Relaxed structures: P63/mmc InSe(0001) on Pnma BaH2(001)

2 cells of InSe(0001) on 1 of BaH2(001), with [11-20] along [010]; the film is strained by +2.5% and −3.2% in the plane and +0.2% along its normal. The learned potential PET-MAD placed the film on the substrate, for up to three pairs of terminations. DFT then relaxed up to 6 Å on each side of the interface, with the rest of the substrate held and the rest of the film rigid, and the same atoms of each slab alone.

The interface (10 Ba, 20 H, 12 In and 12 Se atoms), relaxed in r2SCAN+rVV10:
54
Lattice="4.1273 0 0 0 6.7464 0 0 0 56" pbc="T T F"
H 1.046 6.551 6.76
Ba 3.101 5.079 6.983
H 3.098 2.511 7.186
H 1.034 4.31 8.344
Ba 1.034 1.731 8.638
H 3.092 6.496 9.244
H 3.093 3.169 10.287
Ba 1.033 5.122 10.809
H 1.031 0.974 11.153
H 3.095 5.764 12.232
Ba 3.095 1.619 12.576
H 1.032 3.572 13.109
H 1.032 0.199 14.171
Ba 3.095 4.992 14.704
H 3.095 2.391 15.048
H 1.032 4.355 16.145
Ba 1.032 1.754 16.49
H 3.095 6.548 17.023
H 3.095 3.174 18.084
Ba 1.032 5.127 18.617
H 1.032 0.982 18.961
H 3.095 5.743 20.068
Ba 3.095 1.622 20.375
H 1.03 3.558 20.961
H 1.029 0.218 21.907
Ba 3.092 5.019 22.576
H 3.092 2.432 22.825
Ba 1.028 1.68 24.146
H 1.028 4.272 24.087
H 3.091 0.157 24.456
Se 3.086 2.836 26.925
Se 1.021 6.214 26.892
In 3.085 0.502 28.183
In 1.022 3.942 28.188
In 3.084 0.551 30.968
In 1.02 3.928 30.983
Se 3.084 2.854 32.247
Se 1.02 6.227 32.247
Se 3.089 0.538 35.38
Se 1.026 3.911 35.38
In 3.089 2.837 36.654
In 1.025 6.21 36.654
In 3.085 2.843 39.445
In 1.022 6.216 39.445
Se 3.086 0.543 40.718
Se 1.022 3.916 40.718
Se 3.086 2.859 43.853
Se 1.022 6.232 43.853
In 3.085 0.56 45.125
In 1.022 3.933 45.125
In 3.097 0.561 47.921
In 1.033 3.935 47.921
Se 3.097 2.859 49.196
Se 1.033 6.233 49.196

The strained slab of P63/mmc InSe(0001) alone (12 In and 12 Se atoms), relaxed in r2SCAN+rVV10:
24
Lattice="4.1273 0 0 0 6.7464 0 0 0 35.84" pbc="T T F"
Se 3.083 2.872 6.775
Se 1.02 6.245 6.774
In 3.084 0.572 8.051
In 1.02 3.946 8.052
In 3.074 0.57 10.844
In 1.01 3.943 10.845
Se 3.074 2.871 12.117
Se 1.011 6.244 12.117
Se 3.079 0.555 15.249
Se 1.016 3.928 15.249
In 3.079 2.854 16.524
In 1.016 6.228 16.524
In 3.076 2.86 19.315
In 1.012 6.233 19.315
Se 3.076 0.56 20.588
Se 1.012 3.933 20.588
Se 3.076 2.876 23.723
Se 1.012 6.249 23.723
In 3.075 0.577 24.995
In 1.012 3.95 24.995
In 3.087 0.579 27.791
In 1.024 3.952 27.791
Se 3.087 2.877 29.066
Se 1.024 6.25 29.066
